Relaxed structures from a DFT study of a free-standing 0.43 nm thick (0001) film of TaN (P-6m2); 3 atomic layers, both faces Ta-terminated

They can include metastable forms, forms that only their symmetry keeps from distorting, and reference structures, such as a clean host or a free molecule. Many lattices were held, and may come from another functional.

A film (1 N and 2 Ta atoms), relaxed in PBEsol:
3
Lattice="2.9372 0 0 1.4686 2.5437 0 0 0 17.9" pbc="T T F"
Ta 0 0 7.527
N 2.937 1.696 8.95
Ta 0 0 10.373

A film (1 N and 2 Ta atoms), relaxed in r2SCAN:
3
Lattice="2.9372 0 0 1.4686 2.5437 0 0 0 17.9" pbc="T T F"
Ta 0 0 7.512
N 2.937 1.696 8.95
Ta 0 0 10.388

A film (1 N and 2 Ta atoms, net moment 0.7 μB), relaxed in r2SCAN:
3
Lattice="2.9372 0 0 1.4686 2.5437 0 0 0 17.9" pbc="T T F"
Ta 0 0 7.511
N 2.937 1.696 8.95
Ta 0 0 10.389
